Relaxed surfaces of ZnSb2F12 (R-3)

Miller indices refer to the conventional cell with roughly a = 5.0 Å, c = 26.9 Å. A slab's termination, or an adsorbate's site, needn't be the most stable one. Unless it was free, the lattice is the bulk crystal's, which may come from another functional.

A (0001) slab (24 F, 4 Sb and 2 Zn atoms), relaxed in r2SCAN+rVV10:
30
Lattice="4.946 0 0 -2.473 4.2833 0 0 0 30.0028" pbc="T T F"
F 1.708 0.025 7.123
F 4.071 1.466 7.123
F 1.641 2.792 7.123
Sb 2.473 1.428 8.057
F 3.294 0.172 9.314
F 0.975 1.345 9.314
F 3.151 2.766 9.314
Zn 0 0 10.466
F -0.68 1.519 11.615
F 1.498 2.935 11.615
F -0.818 4.113 11.615
Sb 0 2.856 12.873
F 0.831 1.481 13.795
F -1.605 2.823 13.795
F 0.775 4.262 13.795
F 1.605 0.032 16.208
F 4.115 1.374 16.208
F 1.698 2.877 16.208
Sb 0 0 17.13
F 0.68 1.337 18.387
F -1.655 3.026 18.387
F 0.975 4.204 18.387
Zn 0 2.856 19.536
F 1.795 0.089 20.689
F 3.971 1.51 20.689
F 1.652 2.684 20.689
Sb 2.473 1.428 21.946
F 3.305 0.064 22.879
F 0.875 1.389 22.879
F 3.238 2.831 22.879

A (0001) slab (36 F, 6 Sb and 3 Zn atoms), relaxed in r2SCAN+rVV10 with the first 15 atoms held:
45
Lattice="4.946 0 0 -2.473 4.2833 0 0 0 39.0688" pbc="T T F"
F 1.606 0.032 16.206
F 4.115 1.374 16.206
F 1.698 2.877 16.206
Sb 0 0 17.128
F 0.68 1.337 18.386
F -1.655 3.026 18.386
F 0.975 4.204 18.386
Zn 0 2.856 19.534
F 1.793 0.091 20.683
F 3.971 1.507 20.683
F 1.655 2.685 20.683
Sb 2.473 1.428 21.941
F 3.304 0.053 22.863
F 0.867 1.396 22.863
F 3.248 2.834 22.863
F 1.708 0.025 7.123
F 4.071 1.466 7.123
F 1.641 2.792 7.123
Sb 2.473 1.428 8.057
F 3.294 0.172 9.314
F 0.975 1.345 9.314
F 3.151 2.766 9.314
Zn 0 0 10.466
F -0.68 1.519 11.615
F 1.498 2.935 11.615
F -0.818 4.113 11.615
Sb 0 2.856 12.873
F 0.831 1.481 13.795
F -1.605 2.823 13.795
F 0.775 4.262 13.795
F -0.775 1.449 25.274
F 1.605 2.888 25.274
F -0.831 4.23 25.274
Sb 0 2.856 26.196
F 0.818 1.598 27.453
F -1.498 2.776 27.453
F 0.68 4.192 27.453
Zn 2.473 1.428 28.602
F 1.498 0.083 29.755
F 4.125 1.256 29.755
F 1.795 2.945 29.755
Sb 0 0 31.012
F 0.765 1.403 31.945
F -1.641 2.919 31.945
F 0.875 4.245 31.945
